Relaxed structures: Pm-3m MgAg(110) on Im-3m Nb(110)

1 cell of MgAg(110) on 2 of Nb(110), with [001] along [001]; the film is strained by +0.3% and +0.3% in the plane and +0.0% along its normal. The learned potential PET-MAD placed the film on the substrate, for up to three pairs of terminations. DFT then relaxed up to 6 Å on each side of the interface, with the rest of the substrate held and the rest of the film rigid, and the same atoms of each slab alone.

The interface (5 Ag, 5 Mg and 10 Nb atoms), relaxed in r2SCAN+rVV10:
20
Lattice="1.9019 2.6897 0 -3.8039 2.6897 0 0 0 34.56" pbc="T T F"
Nb -0.954 2.686 6.826
Nb 1.899 2.686 6.826
Nb 0.949 1.343 9.051
Nb -0.002 4.033 9.051
Nb 0 0 11.398
Nb -0.951 2.69 11.398
Nb 0.95 1.345 13.682
Nb -0.001 4.034 13.676
Nb -0.953 2.688 15.926
Nb 1.9 2.688 15.973
Ag 0.946 1.344 18.358
Mg -0.005 4.033 18.47
Mg 1.895 2.689 20.738
Ag -0.958 2.689 20.774
Ag 0.939 1.347 23.081
Mg -0.012 4.037 23.081
Mg 1.889 2.693 25.344
Ag -0.964 2.693 25.415
Ag 0.938 1.35 27.556
Mg -0.015 4.04 27.766

The slab of Im-3m Nb(110) alone (10 Nb atoms), relaxed in r2SCAN+rVV10:
10
Lattice="1.9019 2.6897 0 -3.8039 2.6897 0 0 0 22.4" pbc="T T F"
Nb -0.954 2.686 6.63
Nb 1.899 2.686 6.63
Nb 0.949 1.343 8.856
Nb -0.002 4.033 8.856
Nb 0 0 11.203
Nb -0.951 2.69 11.203
Nb -1.902 1.345 13.516
Nb 0.951 1.345 13.516
Nb 0 0 15.734
Nb -0.951 2.69 15.734

The strained slab of Pm-3m MgAg(110) alone (5 Ag and 5 Mg atoms), relaxed in r2SCAN+rVV10:
10
Lattice="1.9019 2.6897 0 -3.8039 2.6897 0 0 0 22.4" pbc="T T F"
Mg -0.026 4.043 6.455
Ag 0.925 1.353 6.678
Ag -0.977 2.698 8.854
Mg 1.876 2.698 8.901
Ag 0.923 1.354 11.206
Mg -0.028 4.044 11.206
Ag -0.98 2.7 13.54
Mg 1.873 2.7 13.469
Ag 0.922 1.356 15.681
Mg -0.031 4.047 15.891
